Relaxed crystal structures

Ca2GaTaO6 (P21/c), relaxed in r2SCAN:
{"group": "P2_1/n", "cell": {"a": 5.404, "b": 5.514, "c": 7.696, "beta": 89.82}, "sites": [["Ca", "4e", 0.9899, 0.0448, 0.2486], ["Ga", "2c", 0.5, 0, 0.5], ["Ta", "2b", 0.5, 0, 0], ["O", "4e", 0.0831, 0.4771, 0.2498], ["O", "4e", 0.7058, 0.2916, 0.0443], ["O", "4e", 0.2064, 0.2071, 0.9575]]}

Ca2AlTaO6 (R-3), relaxed in r2SCAN:
{"group": "R-3", "cell": {"a": 5.408, "c": 13.157}, "sites": [["Ca", "6c", 0, 0, 0.2484], ["Al", "3a", 0, 0, 0], ["Ta", "3b", 0, 0, 0.5], ["O", "18f", 0.007, 0.4388, 0.7486]]}

CaTaO2N (Cmc21), relaxed in r2SCAN:
{"group": "Cmc2_1", "cell": {"a": 3.06, "b": 10.415, "c": 7.522}, "sites": [["Ca", "4a", 0, 0.2585, 0.25], ["Ta", "4a", 0, 0.0094, -0.0022], ["O", "4a", 0, 0.9288, 0.2438], ["N", "4a", 0, 0.6232, 0.0543], ["O", "4a", 0, 0.6255, 0.4378]]}

CaTaO2N (Cc), relaxed in r2SCAN:
{"group": "Cc", "cell": {"a": 3.087, "b": 10.446, "c": 7.509, "beta": 90.17}, "sites": [["Ca", "4a", 0.005, 0.2596, 0.25], ["Ta", "4a", 0.06, 0.0089, -0.0011], ["O", "4a", 0.0116, 0.9292, 0.2448], ["N", "4a", 0.0159, 0.6234, 0.0551], ["O", "4a", -0.0208, 0.6278, 0.4382]]}

CaTa3ON5 (Cmcm), relaxed in r2SCAN:
{"group": "Cmcm", "cell": {"a": 9.19, "b": 10.259, "c": 10.408}, "sites": [["Ca", "8g", 0.3141, 0.3905, 0.25], ["Ta", "8f", 0, 0.1382, 0.0818], ["Ta", "16h", 0.3364, 0.1357, 0.0675], ["O", "8g", 0.3306, 0.0731, 0.25], ["N", "4c", 0, 0.0548, 0.25], ["N", "4b", 0, 0.5, 0], ["N", "8e", 0.1718, 0, 0], ["N", "8f", 0, 0.2416, 0.61], ["N", "16h", 0.3324, 0.2421, 0.6053]]}

Ca2ScTaO6 (R3), relaxed in PBEsol:
{"group": "R3", "cell": {"a": 5.544, "c": 13.89}, "sites": [["Sc", "3a", 0, 0, 0.009], ["Ta", "3a", 0, 0, 0.5066], ["Ca", "3a", 0, 0, 0.279], ["Ca", "3a", 0, 0, 0.7784], ["O", "9b", 0.0859, 0.3546, 0.0814], ["O", "9b", 0.9218, 0.6675, 0.9115]]}
